Relaxed surfaces of Y2Ni2Sn (Immm)

Miller indices refer to the conventional cell with roughly a = 4.2 Å, b = 5.5 Å, c = 8.2 Å. A slab's termination, or an adsorbate's site, needn't be the most stable one. Unless it was free, the lattice is the bulk crystal's, which may come from another functional.

A (001) slab (8 Ni, 4 Sn and 8 Y atoms), relaxed in PBEsol:
20
Lattice="4.2208 0 0 0 5.5593 0 0 0 30.9625" pbc="T T F"
Y 0 0 7.818
Ni 2.11 1.201 9.216
Ni 2.11 4.358 9.216
Sn 0 2.78 9.272
Y 0 0 11.001
Y 2.11 2.78 11.738
Sn 2.11 0 13.432
Ni 0 1.603 13.398
Ni 0 3.957 13.398
Y 2.11 2.78 15.097
Y 0 0 15.866
Sn 0 2.78 17.53
Ni 2.11 1.177 17.565
Ni 2.11 4.382 17.565
Y 0 0 19.224
Y 2.11 2.78 19.961
Sn 2.11 0 21.691
Ni 0 1.579 21.747
Ni 0 3.98 21.747
Y 2.11 2.78 23.145

A (112) slab (12 Ni, 6 Sn and 12 Y atoms), relaxed in PBEsol:
30
Lattice="5.3908 0 0 -1.2142 6.8736 0 0 0 29.4134" pbc="T T F"
Sn 0.852 1.458 8.026
Y 3.577 3.306 8.036
Ni -0.356 5.74 7.997
Y 2.342 6.606 8.493
Ni 0.89 3.946 8.798
Ni 2.489 1.781 10.132
Y -0.23 6.092 10.584
Sn 2.492 4.338 10.827
Y -0.206 2.552 11.045
Ni 3.686 0.082 11.324
Ni 4.142 4.609 12.867
Y 2.642 2.112 13.152
Sn -0.052 0.335 13.405
Y 1.451 5.444 13.653
Ni -0.032 2.917 13.957
Ni 1.593 0.638 15.457
Y 4.287 4.984 15.761
Sn 1.613 3.219 16.009
Y 4.309 1.443 16.261
Ni 1.596 5.82 16.547
Ni 3.266 3.473 18.089
Y 1.767 1.002 18.368
Sn 3.246 6.091 18.587
Y 0.577 4.336 18.829
Ni 4.463 1.774 19.281
Ni -0.543 6.482 20.615
Y 3.395 3.822 20.92
Y 3.375 0.249 21.377
Sn 0.709 2.096 21.388
Ni 0.703 4.688 21.417

A (011) slab (6 Ni, 3 Sn and 6 Y atoms), relaxed in PBEsol:
15
Lattice="4.2208 0 0 2.1104 4.9605 0 0 0 27.2436" pbc="T T F"
Y 4.221 4.824 7.693
Ni 2.11 2.923 7.985
Sn 4.221 1.844 8.946
Ni 2.11 0.936 10.319
Y 2.11 3.917 10.381
Y 4.221 1.687 12.253
Ni 4.221 4.606 12.302
Sn 2.11 3.691 13.622
Ni 4.221 2.775 14.941
Y 2.11 0.734 14.99
Ni 4.221 1.485 16.924
Y 2.11 3.465 16.862
Sn 2.11 0.576 18.297
Ni 2.11 4.458 19.258
Y 4.221 2.557 19.551

A (013) slab (12 Ni, 6 Sn and 12 Y atoms), relaxed in PBEsol:
30
Lattice="4.2208 0 0 2.1104 9.2961 0 0 0 28.9987" pbc="T T F"
Ni 2.11 5.617 8.024
Y 4.221 1.17 8.123
Sn 4.221 4.265 8.253
Y 4.221 7.436 8.687
Ni 2.11 2.897 8.917
Ni 2.11 0.731 9.914
Y 2.11 5.395 10.573
Sn 2.11 8.644 10.811
Y 4.221 2.556 11.075
Ni 4.221 7.162 11.49
Ni 4.221 5.049 12.566
Y 2.11 0.394 12.982
Sn 2.11 3.614 13.277
Y 2.11 6.862 13.543
Ni 4.221 2.19 13.973
Ni 4.221 0.086 15.026
Y 4.221 4.71 15.456
Sn 4.221 7.959 15.722
Y 2.11 1.882 16.017
Ni 2.11 6.523 16.433
Ni 2.11 4.411 17.509
Y 2.11 9.017 17.924
Sn 4.221 2.929 18.187
Y 4.221 6.177 18.426
Ni 2.11 1.545 19.085
Ni 4.221 8.675 20.082
Y 2.11 4.137 20.312
Sn 2.11 7.308 20.746
Y 4.221 1.106 20.876
Ni 4.221 5.956 20.975
